Orthorhombic Hf4Zr2GaSb2 from first principles

Hf4Zr2GaSb2 was modelled from Hf6GaSb2 (P-62m; itself a constructed crystal) by replacing 33.3% of the Hf by Zr in an ordered pattern.

How was it computed?
The geometry is from r2SCAN (our DFT code, 500 eV cutoff) under symmetry constraints. Values from the hybrid HISS (our DFT code) and PBEsol (our DFT code) follow a separate relaxation.

Computing times, on virtual CPUs of a shared AMD EPYC server
Method | k-points | One run
r2SCAN (our DFT code) | 5×5×9 | 1.9 min on 1 CPU
PBEsol (our DFT code) | 5×5×9 | 63 s on 1 CPU
rSCAN (VASP) | 5×5×9 | not given
HISS (our DFT code) | 5×5×9 | 1.8 min on 8 CPUs
One run is the wall time to compute the 9-atom cell from scratch, at fixed geometry with those k-points, plus any analysis of its bands, orbitals and charges, which differs between methods.

HISS tends to make a metal's bands too wide and its moments too large, so a GGA is often nearer to measurement. HISS is a doubly range-separated hybrid on PBE, with exact exchange only at middle range. The density of states is a broadened average over interpolated bands, and can be 20% or more from the value at the Fermi level itself.

Where are the atoms?
The crystal is orthorhombic (Amm2). Its primitive cell in extended XYZ format, in Å:
9
Lattice="7.5355 0.008 0 -3.7608 6.5299 0 0 0 3.9076" pbc="T T T"
Ga 3.774 6.536 0
Sb 0.013 4.351 1.954
Sb 3.762 2.186 1.954
Zr 3.031 0.005 0
Zr -1.511 2.628 0
Hf 2.266 3.925 0
Hf 1.946 6.528 1.954
Hf 0.913 1.581 1.954
Hf 4.681 4.949 1.954

What does the calculation predict?
Property | Method and value
Formation energy (eV/atom) | r2SCAN gives −0.659, PBEsol gives −0.621
Volume per atom (Å³) | r2SCAN gives 21.38, HISS gives 21.21, PBEsol gives 20.81
Bulk modulus (GPa) | r2SCAN gives 125, PBEsol gives 128
Density of states within 0.4 eV of E_F (states/eV per atom) | r2SCAN gives 0.36, HISS gives 0.28, PBEsol gives 0.41
Shear modulus (GPa) | r2SCAN gives 67, PBEsol gives 66
Debye temperature from elasticity (K) | r2SCAN gives 302, PBEsol gives 300

It has no band gap in r2SCAN, and the states at the Fermi level are mainly Hf d and Zr d. It has none in HISS either.

What is known of its stability?
At 0 K, PBEsol finds no imaginary vibration at the zone centre. Its r2SCAN energy of mixing from Hf6GaSb2 and Zr6GaSb2 in the P-62m structure is −30 meV/atom.